Relaxed surfaces of BaSb4Ta2Hf6S24 (C2/m)

Miller indices refer to the conventional cell with roughly a = 12.9 Å, b = 22.4 Å, c = 8.7 Å, beta = 119.9°. A slab's termination, or an adsorbate's site, needn't be the most stable one. Unless it was free, the lattice is the bulk crystal's, which may come from another functional.

A (001) slab (4 Ba, 24 Hf, 96 S, 16 Sb and 8 Ta atoms), relaxed in r2SCAN:
148
Lattice="12.9326 0 0 -0.0219 22.4125 0 0 0 30.6151" pbc="T T F"
Ba 0.943 20.622 8.367
S 8.56 7.585 10.035
S 5.304 9.192 9.961
S 2.255 11.231 10.004
S 8.809 11.257 10.006
S 5.279 13.331 10.014
S 5.509 5.497 10.137
S 11.961 5.675 10.095
S 2.008 7.528 10.052
S 11.844 9.206 10.06
S 11.774 1.919 10.212
S 2.091 3.565 10.172
S 8.457 3.647 10.177
S 11.854 13.316 10.152
S 8.584 14.942 10.169
S 1.99 14.989 10.215
S 5.379 1.968 10.287
S 5.449 16.989 10.295
S 2.274 22.396 10.298
S 8.682 22.373 10.326
S 11.946 16.82 10.353
S 2.045 18.809 10.357
S 8.451 18.776 10.387
S 5.331 20.423 10.415
S 11.718 20.413 10.351
Sb 6.492 11.161 11.311
Hf 3.203 9.328 11.401
Hf 3.201 13.075 11.394
Hf 12.92 3.795 11.524
Sb 3.223 5.646 11.549
Sb 9.658 5.751 11.474
Hf 6.422 7.493 11.47
Ta 12.922 7.507 11.459
Hf 9.698 9.383 11.481
Sb 12.919 11.201 11.502
Hf 9.72 13.077 11.526
Hf 6.452 14.976 11.492
Hf 9.637 1.918 11.618
Ta 6.496 3.802 11.62
Hf 3.291 1.96 11.701
Ta 12.854 14.918 11.695
Sb 3.19 16.733 11.743
Sb 9.663 16.825 11.706
Sb 6.43 0.04 11.754
Sb 12.88 0.071 11.813
Ta 6.403 18.665 11.847
Hf 9.563 20.521 11.832
Hf 12.873 18.66 11.919
Hf 3.236 20.571 11.892
S 0.928 5.732 12.918
S 4.339 7.623 12.909
S 10.882 7.588 12.89
S 1.069 9.212 12.863
S 7.558 9.302 12.869
S 4.166 11.196 12.853
S 10.662 11.208 12.946
S 1.093 13.177 12.935
S 7.583 13.161 12.923
S 10.825 3.712 13.003
S 4.424 3.761 13.028
S 7.417 5.617 12.951
S 4.347 14.771 13.027
S 1.11 2.083 13.132
S 7.551 2.118 13.083
S 10.879 14.806 13.064
S 7.336 16.822 13.11
S 4.141 0.087 13.201
S 10.607 0.086 13.205
S 0.923 16.686 13.159
S 4.398 18.737 13.218
S 10.777 18.81 13.248
S 7.49 20.41 13.224
S 1.108 20.45 13.255
Ba 5.475 12.766 15.207
Ba 11.821 2.059 15.408
S 0.223 14.738 17.414
S 6.689 14.739 17.411
S 3.233 16.788 17.36
S 9.784 16.828 17.391
S 6.498 18.428 17.367
S 12.876 18.501 17.397
S 3.254 12.743 17.483
S 9.745 12.707 17.532
S 9.938 20.416 17.505
S 3.418 20.552 17.456
S 6.417 0.019 17.551
S 0.016 0.054 17.588
S 6.471 11.113 17.612
S 12.872 11.064 17.587
S 3.27 1.648 17.68
S 9.713 1.664 17.692
S 6.634 3.618 17.669
S 9.738 5.523 17.747
S 0.024 7.203 17.706
S 6.414 7.237 17.725
S 3.435 9.093 17.697
S 9.879 9.209 17.664
S 0.197 3.63 17.762
S 3.294 5.613 17.752
Hf 1.106 16.667 18.723
Hf 4.401 18.578 18.696
Sb 4.416 14.755 18.802
Hf 7.711 16.717 18.784
Ta 10.871 18.573 18.768
Hf 1.072 12.865 18.914
Sb 10.866 14.786 18.861
Sb 7.611 20.412 18.909
Sb 1.152 20.505 18.873
Ta 4.42 22.32 18.92
Ta 10.8 11.024 18.995
Hf 7.659 12.907 18.997
Hf 7.576 1.748 19.089
Sb 4.377 3.624 19.113
Hf 7.598 5.443 19.134
Hf 10.874 7.332 19.145
Sb 7.638 9.075 19.141
Sb 1.14 9.179 19.066
Hf 4.376 11.03 19.091
Hf 10.822 22.262 19.123
Hf 1.163 1.75 19.221
Hf 1.161 5.497 19.214
Ta 4.374 7.319 19.156
Sb 10.804 3.665 19.304
S 11.943 16.815 20.2
S 8.823 18.462 20.228
S 11.917 12.857 20.328
S 2.067 14.842 20.317
S 8.592 14.865 20.289
S 5.556 16.825 20.264
S 2.296 18.429 20.258
S 11.825 20.249 20.32
S 5.329 20.417 20.263
S 8.839 11.178 20.438
S 2.273 11.26 20.443
S 5.522 12.906 20.403
S 2.352 22.249 20.4
S 8.69 22.296 20.446
S 5.442 1.509 20.463
S 5.335 9.15 20.52
S 11.787 9.329 20.478
S 12.017 1.494 20.601
S 2.108 3.595 20.611
S 8.487 3.568 20.609
S 5.452 5.619 20.555
S 8.736 7.241 20.58
S 2.355 7.297 20.563
S 11.992 5.633 20.654
Ba 3.399 16.616 22.248

A (12-1) slab (4 Ba, 24 Hf, 96 S, 16 Sb and 8 Ta atoms), relaxed in r2SCAN with the first 54 atoms held:
148
Lattice="11.4746 0 0 3.179 27.9419 0 0 0 29.2618" pbc="T T F"
S 8.833 9.223 12.323
S 11.603 11.643 12.432
S 10.365 23.14 12.396
S 13.09 25.649 12.371
Ba 5.737 8.973 12.657
Sb 11.475 8.973 12.657
Sb 13.064 22.944 12.657
S 11.346 6.304 12.882
S 13.038 20.24 12.944
S 4.288 22.749 12.919
S 2.642 8.724 12.991
Hf 4.147 20.227 13.13
S 4.969 5.98 13.331
Hf 2.385 6.155 13.265
S 6.66 19.901 13.383
S 2.416 3.679 13.644
S 4.085 17.693 13.62
Hf 4.943 3.424 13.729
Ta 6.532 17.46 13.777
S 4.76 0.907 13.966
S 7.469 3.415 13.997
S 8.98 17.376 14.045
S 6.35 15.011 14.066
Sb 7.414 0.739 14.331
Sb 9.003 14.71 14.331
S 9.027 12.043 14.617
S 11.657 14.408 14.597
S 10.068 0.57 14.696
S 10.537 26.004 14.665
Ta 11.475 11.959 14.885
Hf 13.064 25.995 14.934
S 2.447 11.726 15.042
S 4.116 25.74 15.019
S 11.346 9.518 15.28
S 13.038 23.439 15.331
Hf 4.147 23.264 15.397
Hf 2.385 9.193 15.532
S 2.244 6.67 15.744
S 4.969 9.179 15.719
S 3.89 20.695 15.672
S 6.66 23.115 15.781
Sb 4.943 6.475 16.005
Sb 6.532 20.446 16.005
Ba 12.269 20.446 16.005
S 6.404 17.776 16.23
S 4.916 3.77 16.292
S 7.641 6.279 16.267
S 9.174 20.196 16.339
Hf 7.5 3.757 16.479
Hf 8.918 17.627 16.614
S 10.013 3.432 16.731
S 11.501 17.452 16.68
S 7.438 1.223 16.969
S 8.948 15.151 16.992
S 12.619 18.887 7.872
S 11.051 5.124 8.06
S 2.372 2.699 8.346
S 12.908 14.611 8.304
S 4.073 16.757 8.424
S 11.295 0.421 8.59
Hf 11.51 2.861 8.709
Ta 13.283 16.847 8.652
S 5.537 25.788 8.767
S 3.91 11.754 8.911
S 6.331 14.331 9.022
S 4.826 0.366 9.1
Hf 2.36 0.251 9.171
Sb 6.368 11.508 9.197
Hf 3.885 14.161 9.167
Sb 8.104 25.332 9.216
S 8.163 22.871 9.274
Ba 14.016 25.372 9.434
S 6.538 8.903 9.51
S 9.392 11.126 9.575
S 10.89 25.12 9.627
S 11.449 8.236 9.828
S 13.012 22.311 9.771
Hf 8.92 8.753 9.999
Hf 10.449 22.614 10.071
Hf 12.765 19.865 10.316
Ta 11.04 5.969 10.352
S 10.402 20.181 10.369
S 8.778 6.226 10.48
S 4.02 19.893 10.639
S 2.328 5.909 10.691
S 12.959 17.279 10.881
S 11.262 3.441 11.005
Sb 2.469 3.452 11.086
Sb 4.222 17.377 11.099
S 5.16 2.955 11.258
S 6.795 17.067 11.349
S 2.444 0.501 11.543
Ta 4.93 0.561 11.512
S 3.949 14.497 11.522
Hf 6.511 14.533 11.546
S 9.024 14.264 11.598
S 7.347 0.247 11.654
S 6.503 11.919 11.719
S 8.012 25.886 11.686
Hf 9.148 11.82 11.959
Hf 10.525 25.685 12.137
S 2.576 14.901 16.801
S 0.911 0.884 17.021
Hf 11.474 14.862 17.117
Ta 9.833 0.91 17.206
S 11.282 12.336 17.268
S 12.883 26.432 17.395
S 5.245 12.006 17.633
Sb 2.574 12.241 17.575
S 6.806 25.845 17.639
Sb 4.172 26.191 17.651
S 2.43 9.598 18.001
S 4.079 23.517 17.963
Ta 6.494 23.342 18.208
Hf 4.968 9.487 18.333
S 9.018 23.211 18.441
S 7.541 9.31 18.467
S 4.923 6.981 18.57
S 6.402 21.006 18.582
Hf 7.597 6.717 18.831
S 10.068 6.583 18.882
S 7.273 4.204 19.011
S 8.709 18.114 19.034
S 11.523 20.529 18.996
Hf 9.007 20.562 18.989
S 5.417 15.447 19.068
Hf 2.875 15.511 19.11
Sb 10.099 4.19 19.204
Sb 11.726 18.027 19.242
S 2.737 17.917 19.272
Hf 1.162 1.268 19.394
Ba 4.181 4.089 19.4
S 3.623 1.119 19.508
S 10.054 1.204 19.492
S 11.915 15.128 19.508
Ta 5.319 13.261 19.675
S 1.142 3.683 19.753
Hf 6.811 26.612 19.967
S 3.114 13.264 20.405
S 4.313 26.907 20.385
S 6.328 24.03 20.568
S 4.756 9.904 20.703
Sb 7.166 9.486 20.942
Sb 8.776 23.574 20.904
S 6.969 12.804 21.038
S 8.874 26.389 20.975
S 7.176 7.061 21.249
S 8.61 21.074 21.294

A (111) slab (3 Ba, 18 Hf, 72 S, 12 Sb and 6 Ta atoms), relaxed in r2SCAN with the first 64 atoms held:
111
Lattice="12.9326 0 0 4.3634 16.573 0 0 0 33.3658" pbc="T T F"
Hf 3.296 1.704 12.586
Hf 9.667 1.613 12.674
S 7.433 5.571 12.909
S 13.86 5.674 13.03
S 6.678 15.92 13.005
S 13.096 15.889 13.028
Ta 6.469 3.345 13.406
Hf 12.949 3.31 13.522
S 4.33 7.438 13.816
S 10.905 7.366 13.806
S 11.796 1.092 13.949
S 5.397 1.172 13.9
Sb 3.228 5.012 14.239
Sb 9.694 5.012 14.239
Ba 5.409 13.299 14.239
S 7.592 8.932 14.529
S 13.991 8.853 14.578
S 2.126 2.586 14.662
S 8.483 2.659 14.673
Hf 6.439 6.715 14.956
Ta 12.919 6.68 15.072
S 5.528 4.351 15.448
S 4.141 10.677 15.474
S 10.655 10.709 15.45
S 11.955 4.454 15.569
Hf 9.721 8.412 15.804
Hf 3.159 8.32 15.892
S 2.014 6.11 16.367
S 8.55 6.163 16.365
S 14.025 12.446 16.414
S 7.597 12.464 16.366
Sb 6.455 10.025 16.743
Sb 12.922 10.025 16.743
S 5.314 7.585 17.12
S 11.818 7.603 17.073
S 4.361 13.886 17.122
S 10.896 13.939 17.12
Hf 9.751 11.729 17.595
Hf 3.19 11.637 17.683
S 13.889 15.595 17.918
S 15.188 9.34 18.037
S 8.77 9.372 18.013
S 7.383 15.698 18.039
Ta 12.924 13.369 18.415
Hf 6.471 13.334 18.531
S 12.997 0.817 18.814
S 6.421 0.89 18.825
S 11.852 11.197 18.908
S 5.318 11.117 18.958
Ba 7.501 6.75 19.248
Sb 9.683 15.037 19.248
Sb 16.149 15.037 19.248
S 9.684 2.384 19.538
S 3.15 2.304 19.587
S 8.581 12.611 19.671
S 14.938 12.684 19.681
Hf 8.531 0.167 19.965
Ta 2.079 0.132 20.081
S 6.232 4.129 20.482
S 12.747 4.16 20.459
S 11.983 14.375 20.457
S 5.477 14.479 20.578
Hf 11.813 1.863 20.813
Hf 5.251 1.772 20.901
S 5.412 12.336 7.846
S 15.135 13.878 8.758
S 8.855 13.911 8.871
Sb 7.496 11.831 9.123
Ba 11.904 3.032 9.446
S 5.556 15.718 9.443
Hf 4.419 13.601 9.646
S 11.844 15.172 9.556
S 10.104 11.076 10.197
S 4.189 0.687 10.426
S 10.583 0.59 10.455
Ta 10.763 13.169 10.569
Hf 13.969 14.63 10.781
Hf 7.63 15.05 10.81
S 6.361 12.688 11.168
S 1.148 2.454 11.337
S 7.592 2.389 11.367
S 12.817 12.631 11.556
Sb 6.582 0.016 11.817
Sb 17.22 16.545 11.8
S 10.857 3.843 12.04
S 16.227 14.078 11.984
S 4.455 3.883 12.082
S 9.538 14.11 12.31
S 9.8 5.873 21.216
S 15.029 16.164 21.3
S 8.484 16.1 21.351
S 3.112 5.996 21.595
Sb 8.487 3.335 21.82
Sb 2.21 3.466 21.801
S 1.018 1.027 22.051
S 7.402 1.01 22.115
S 6.499 7.403 22.076
S 13.065 7.301 22.332
Hf 11.831 5.033 22.575
Hf 5.32 5.274 22.73
S 4.388 2.818 23.025
S 10.863 2.77 23.005
Hf 8.65 6.787 23.133
S 9.533 9.032 23.196
Ta 2.043 6.368 23.864
S 7.458 4.678 23.957
S 13.835 4.339 24.083
Sb 11.678 8.232 24.214
S 10.611 6.037 24.668
S 4.148 5.945 24.788
S 14.283 7.754 25.451

A (001) slab (2 Ba, 12 Hf, 48 S, 8 Sb and 4 Ta atoms), relaxed in r2SCAN with the first 25 atoms held:
74
Lattice="12.9326 0 0 -6.4553 11.2062 0 0 0 28.4043" pbc="T T F"
Hf 6.493 7.447 11.484
Hf 3.212 9.344 11.484
Sb 0 0 11.604
Sb 6.466 0 11.604
Hf 9.636 1.905 11.604
Ta 6.464 3.739 11.604
Sb -3.228 5.603 11.604
Sb 3.239 5.603 11.604
Ta 0.013 7.467 11.604
Hf -3.159 9.301 11.604
Hf 3.266 1.863 11.724
Hf -0.016 3.76 11.724
S 7.535 2.016 13.017
S 4.449 3.692 13.043
S 7.405 5.552 12.981
S 0.978 5.698 13.043
S -2.014 7.536 13.017
S 4.383 7.583 12.991
S 1.115 9.188 12.981
S 7.619 9.192 13.031
S 4.162 11.19 13.031
S 1.137 1.967 13.097
S 10.807 3.622 13.066
S -2.256 11.172 13.066
Ba 5.431 9.397 15.308
Ba 1.032 1.785 8.192
S 2.343 0.016 10.12
S 8.744 0.038 10.126
S -1.156 2.038 10.12
S -4.331 7.596 10.126
S 5.345 9.247 10.088
S 5.346 2.019 10.211
S 2.088 3.612 10.163
S 8.497 3.663 10.177
S 5.5 5.515 10.153
S -0.919 5.64 10.211
S 2.033 7.518 10.153
S -1.067 9.191 10.177
S 6.564 4.064 17.345
S 3.323 5.749 17.349
S 0.245 7.717 17.345
S 0.051 0.088 17.396
S 6.455 0.144 17.395
S 3.487 2.015 17.375
S 9.98 2.15 17.416
S 0.006 4.027 17.375
S -3.098 5.665 17.395
S 6.788 7.685 17.402
S -3.119 9.721 17.416
S 3.27 9.718 17.402
Ta 4.429 0.22 18.837
Sb 7.668 2.065 18.775
Sb 1.27 2.197 18.821
Ta -2.02 3.947 18.837
Hf 4.463 3.955 18.75
Hf 1.2 5.842 18.75
Hf 7.709 5.785 18.837
Sb -2.038 7.675 18.775
Hf 1.165 9.568 18.837
Hf 10.9 0.24 18.912
Hf -5.233 9.565 18.912
Sb 4.409 7.628 18.967
S 2.418 0.193 20.232
S 5.406 2.029 20.185
S -1.04 2.191 20.232
S 8.877 3.995 20.213
S 2.344 4.055 20.212
S -0.94 5.697 20.185
S -0.969 9.686 20.213
S 8.773 0.131 20.258
S 5.58 5.686 20.263
S -4.265 7.668 20.258
S 2.142 7.673 20.263
S 5.601 9.69 20.31

A (201) slab (3 Ba, 18 Hf, 72 S, 12 Sb and 6 Ta atoms), relaxed in r2SCAN with the first 37 atoms held:
111
Lattice="17.1378 0 0 2.5073 16.9534 0 0 0 26.3273" pbc="T T F"
S 13.078 11.286 11.595
S 3.201 2.762 11.673
S 15.576 8.617 11.734
S 10.803 14.148 11.734
S 5.723 0.14 11.822
S 0.976 5.641 11.822
Hf 13.117 8.816 12.166
Hf 10.64 11.686 12.166
Sb 15.491 5.974 12.27
Sb 8.176 14.451 12.27
Ba 16.745 14.451 12.27
Hf 3.205 0.262 12.375
Hf 0.728 3.132 12.375
S 12.869 6.307 12.719
S 8.122 11.808 12.719
S 15.407 3.331 12.807
S 5.55 14.754 12.807
S 0.767 0.662 12.946
S 10.644 9.186 12.867
S 8.83 0.336 13.503
S 6.607 3.053 13.535
S 3.987 6.089 13.535
S 1.624 8.686 13.503
S 16.495 11.598 13.615
S 13.887 14.621 13.615
Ta 6.456 0.651 14.118
Sb 4.023 3.471 14.118
Ta 1.589 6.292 14.118
Hf 16.332 9.066 14.118
Sb 13.845 11.948 14.118
Hf 11.358 14.83 14.118
S 13.803 9.276 14.621
S 11.195 12.298 14.621
S 4.058 0.854 14.701
S 1.438 3.89 14.701
S 16.353 6.607 14.732
S 8.929 15.21 14.732
S 18.779 16.206 7.891
S 14.273 2.084 8.089
S 8.766 7.565 8.063
S 4.15 13.814 8.089
S 11.311 5.331 8.226
S 6.929 10.409 8.226
Sb 11.341 2.399 8.514
Sb 4.032 10.868 8.514
Ba 2.995 2.584 8.828
S 18.761 11.392 8.763
Hf 18.903 13.83 8.847
Hf 16.447 16.676 8.847
S 14.014 16.893 8.763
S 8.899 2.834 8.88
S 4.106 8.389 8.88
Hf 8.878 5.249 9.142
Hf 6.491 8.015 9.142
S 16.446 14.192 9.236
S 6.453 5.569 9.484
S 14.612 5.357 9.778
S 12.401 8.096 9.836
S 9.823 11.083 9.836
S 7.437 13.671 9.778
S 17.266 2.721 9.885
S 5.218 16.682 9.885
Ta 12.248 5.712 10.327
Ta 7.442 11.28 10.327
Sb 0.062 0.054 10.367
Hf 14.631 2.914 10.355
Sb 9.769 8.431 10.397
Hf 5.023 14.047 10.355
S 12.168 3.189 10.833
S 4.935 11.571 10.833
S 14.552 0.4 11.106
S 2.524 14.337 11.106
S 9.893 5.854 11.271
S 7.239 8.931 11.271
S 12.288 0.616 15.023
S 9.714 3.582 15.007
S 4.965 9.085 15.007
S 2.407 12.066 15.023
S 7.373 6.363 15.43
S 17.139 14.791 15.4
Sb 9.64 0.992 15.937
Hf 7.292 3.808 15.931
Hf 4.834 6.656 15.931
Sb 2.391 9.391 15.937
Ba 10.854 9.367 15.897
Hf 17.088 12.23 16.067
Hf 14.599 15.115 16.067
S 7.066 1.282 16.422
S 2.302 6.803 16.422
S 4.868 4.201 16.542
S 16.91 9.769 16.493
S 12.138 15.299 16.493
S 13.102 3.771 16.736
S 5.647 12.41 16.736
S 14.696 12.682 16.674
Ta 13.057 1.437 17.029
Ta 3.331 12.706 17.029
S 15.383 1.15 17.051
Hf 10.658 4.176 17.132
Hf 5.69 9.933 17.132
S 3.388 15.049 17.051
S 10.647 6.647 17.336
S 8.133 9.56 17.336
Sb 18.094 15.615 17.588
Sb 8.1 6.99 17.759
S 8.329 4.153 18.136
S 5.327 7.632 18.136
S 10.905 1.892 18.217
S 3.467 10.511 18.217
S 18.263 12.776 18.158
S 15.31 16.198 18.158

A (021) slab (2 Ba, 12 Hf, 48 S, 8 Sb and 4 Ta atoms), relaxed in r2SCAN with the first 37 atoms held:
74
Lattice="12.9435 0 0 2.2915 13.4253 0 0 0 30.5579" pbc="T T F"
Sb 3.236 4.669 12.234
Sb 9.708 4.669 12.234
Ba 4.382 11.382 12.234
S 4.431 2.27 12.298
S 10.871 2.239 12.381
S 5.299 8.461 13.031
S 11.895 8.46 13.016
Hf 6.472 6.163 13.222
Ta 12.944 6.231 13.268
S 7.427 3.82 13.366
S 0.955 3.959 13.458
S 8.744 10.162 14.078
Hf 9.719 7.824 14.177
S 2.287 10.104 14.166
Hf 3.225 7.691 14.377
S 4.4 5.484 14.527
S 10.903 5.548 14.467
S 5.299 11.79 15.234
S 11.895 11.804 15.229
Sb 6.472 9.338 15.323
Sb 12.944 9.338 15.323
S 7.644 6.886 15.412
S 13.992 6.872 15.417
S 8.544 13.192 16.119
S 14.984 13.128 16.179
Hf 9.719 10.985 16.269
S 10.657 8.573 16.48
Hf 3.225 10.853 16.469
S 4.2 8.514 16.568
S 9.697 1.292 17.188
S 3.225 1.431 17.28
Ta 12.944 12.445 17.379
Hf 6.472 12.513 17.424
S 7.644 10.215 17.615
S 13.992 10.216 17.63
S 6.221 2.981 18.348
S 12.724 3.011 18.266
S 11.644 2.608 9.004
Sb 12.668 0.374 9.149
S 5.353 2.45 9.067
S 2.048 3.712 9.878
S 8.512 3.782 9.89
S 5.773 12.683 9.86
S 12.901 12.781 9.88
Hf 3.395 1.559 10.248
Hf 9.681 1.581 10.434
Ta 6.525 2.99 11.021
S 5.522 5.367 11.038
S 12.021 5.573 11.086
Hf 12.962 3.26 11.217
S 0.896 0.844 11.328
S 7.576 0.904 11.425
S 8.554 7.107 12.089
S 2.045 7.078 12.175
Sb 0.804 0.576 18.409
Sb 7.577 0.608 18.427
Ba 8.492 7.189 18.457
S 4.403 11.56 18.537
S 10.92 11.6 18.495
S 3 4.308 19.106
S 9.485 4.377 19.071
Ta 4.186 2.026 19.398
S 13.866 13.181 19.54
Hf 10.672 2.27 19.569
S 7.426 13.313 19.667
Hf 7.413 3.755 20.295
Hf 0.98 3.379 20.536
S 2.21 1.299 20.704
S 6.832 6.012 20.674
S 8.547 1.521 20.779
Sb 3.925 5.133 21.26
S 11.844 2.812 21.612
S 5.186 2.976 21.557
S 1.783 4.722 22.385

A (130) slab (2 Ba, 12 Hf, 48 S, 8 Sb and 4 Ta atoms), relaxed in r2SCAN with the first 25 atoms held:
74
Lattice="8.5057 0 0 1.0363 20.2798 0 0 0 28.1909" pbc="T T F"
Hf 3.181 0.619 12.447
Hf 2.726 17.437 12.447
Sb 4.771 3.958 12.509
Sb 1.036 14.098 12.509
Hf 6.361 7.297 12.572
Hf 7.853 10.759 12.572
S 6.106 9.486 13.836
S 2.397 19.633 13.781
S 2.925 2.638 13.969
S 0.952 16.327 13.985
S 4.661 6.147 14.059
S 7.773 12.819 14.067
S 4.401 16.536 14.124
S 6.036 20.166 14.133
S 8.061 6.376 14.211
S 1.233 10.046 14.183
S 6.558 3.176 14.349
S 2.806 13.163 14.295
Hf 4.672 1.971 15.635
Ta 6.361 5.274 15.627
Sb 7.952 8.657 15.621
Ta 1.036 12.041 15.616
Hf 2.726 15.344 15.608
Sb 4.217 18.797 15.621
Ba 8.47 18.797 15.621
S 3.639 0.547 7.944
S 6.842 7.045 7.895
S 8.559 10.529 7.975
S 1.639 13.909 8.048
S 2.921 17.168 7.959
S 5.65 3.411 8.141
Sb 6.694 9.196 9.098
Sb 2.909 19.405 9.256
Ta 3.993 2.292 9.414
Hf 5.556 5.544 9.392
Hf 8.568 12.57 9.46
Ta 1.752 15.826 9.45
Ba 2.24 9.107 9.68
S 3.298 4.585 10.056
S 8.091 14.917 10.336
S 1.899 1.654 10.622
S 4.714 7.634 10.673
S 6.565 11.798 10.714
S 1.006 17.84 10.657
S 8.129 8.555 11.107
S 3.22 15.221 11.125
S 4.481 18.698 11.071
S 5.279 1.536 11.189
S 1.494 11.697 11.189
S 6.961 5.102 11.274
S 5.808 7.439 16.816
S 7.531 11.094 16.815
S 2.791 0.839 17.002
S 4.623 4.107 17.027
S 0.918 14.125 17.001
S 2.271 17.493 17.065
S 6.292 0.905 17.229
S 8.006 4.88 17.204
S 2.399 10.985 17.167
S 4.492 14.888 17.214
S 5.97 18.028 17.475
S 0.986 7.921 17.721
Hf 4.364 0.027 18.671
Hf 7.318 6.976 18.664
Hf 8.872 10.223 18.65
Hf 3.938 16.836 18.711
Sb 2.515 13.355 18.906
Sb 6.195 3.364 18.97
S 7.144 9.052 19.899
S 4.124 18.824 20.124
S 4.641 1.907 20.206
S 6.195 5.472 20.229
S 0.869 12.031 20.195
S 2.656 15.444 20.225

A (010) slab (1 Ba, 6 Hf, 24 S, 4 Sb and 2 Ta atoms), relaxed in r2SCAN with the first 19 atoms held:
37
Lattice="8.5057 0 0 -2.1444 11.2725 0 0 0 27.1634" pbc="T T F"
S 1.82 0.319 11.586
S 1.411 5.43 11.577
S 4.95 5.842 11.577
S 4.542 10.953 11.586
Hf 1.491 2.887 11.686
Hf 4.87 8.386 11.686
Sb 0 0 13.582
Ba 4.253 0 13.582
S -0.184 2.712 13.582
S 3.265 2.963 13.582
Sb 3.181 5.636 13.582
S 3.096 8.309 13.582
S 6.545 8.56 13.582
Hf 1.491 2.887 15.477
Hf 4.87 8.386 15.477
S 1.82 0.319 15.578
S 1.411 5.43 15.587
S 4.95 5.842 15.587
S 4.542 10.953 15.578
S 3.633 5.727 7.835
S 4.845 11.043 7.92
Sb 4.775 8.595 8.226
Hf 8.33 0.154 9.892
S -0.189 2.524 9.898
S 6.645 8.758 9.902
S 3.419 3.103 10.048
Ta 3.262 5.375 9.985
S 3.032 8.228 9.979
S 3.419 3.103 17.115
Ta 3.262 5.375 17.179
S 3.032 8.228 17.184
Hf 8.33 0.154 17.271
S -0.189 2.524 17.265
S 6.645 8.758 17.261
Sb 4.775 8.595 18.938
S 4.845 11.043 19.243
S 3.633 5.727 19.329

A (20-1) slab (2 Ba, 12 Hf, 48 S, 8 Sb and 4 Ta atoms), relaxed in r2SCAN with the first 25 atoms held:
74
Lattice="13.6195 0 0 -4.7905 12.7492 0 0 0 28.1652" pbc="T T F"
Ta 5.299 1.109 12.541
Sb 2.237 3.23 12.541
Ta -0.826 5.351 12.541
Hf 9.781 7.437 12.541
Sb 6.651 9.604 12.541
Hf 3.521 11.772 12.541
S 7.378 0.967 13.871
S -1.69 7.247 13.871
S 4.491 2.964 13.968
S 1.195 5.247 13.968
S 11.777 3.72 14.083
S 8.51 5.872 14.088
S 8.871 9.304 14.082
S 2.504 10.032 14.088
S 5.589 11.577 14.082
S -0.66 12.333 14.083
S 1.097 1.585 14.315
S 5.457 7.88 14.27
Sb 10.709 5.631 15.632
Hf 7.598 7.642 15.607
Hf 4.482 9.8 15.607
Sb 1.504 12.005 15.632
Ba 8.314 12.005 15.632
Hf 3.317 1.461 15.657
Hf 0.201 3.619 15.657
S 5.05 0.787 7.926
S -1.04 5.004 7.926
S 9.557 7.39 7.912
S 3.557 11.545 7.912
S 6.307 9.108 8.149
S 1.597 2.306 8.254
Sb 7.192 0.576 9.193
Sb -1.991 6.935 9.193
Hf 3.728 2.136 9.43
Hf 0.688 4.241 9.43
Hf 8.439 8.872 9.501
Hf 5.337 11.02 9.501
Ba 4.838 6.987 9.704
S 3.141 4.536 10.133
S 7.697 11.114 10.478
S 9.636 0.266 10.904
S 5.866 2.657 10.857
S 0.424 6.426 10.857
S -3.141 9.114 10.904
S 10.698 5.517 11.134
S 1.401 11.955 11.134
S 7.511 7.356 11.172
S 4.244 9.618 11.172
S 3.052 0.86 11.373
S -0.268 3.159 11.373
S 5.437 1.46 17.063
S 12.391 2.173 17.115
S 2.266 3.271 17.139
S -0.546 5.603 17.063
S 9.823 7.848 17.061
S 6.669 9.63 17.069
S 3.891 11.956 17.061
S -2.324 12.364 17.115
S 6.887 6.035 17.334
S 3.227 8.57 17.334
S 9.561 4.174 17.602
S 0.544 10.419 17.602
Hf 11.927 4.181 18.638
Ta 8.973 6.384 18.633
Ta 2.82 10.645 18.633
Hf -0.282 12.635 18.638
Sb 5.622 8.119 18.844
Sb 1.193 1.722 18.927
S 10.78 5.908 20.053
S 1.739 12.169 20.053
S 3.23 1.202 20.239
S -0.011 3.446 20.239
S 7.772 7.674 20.162
S 4.45 9.974 20.162
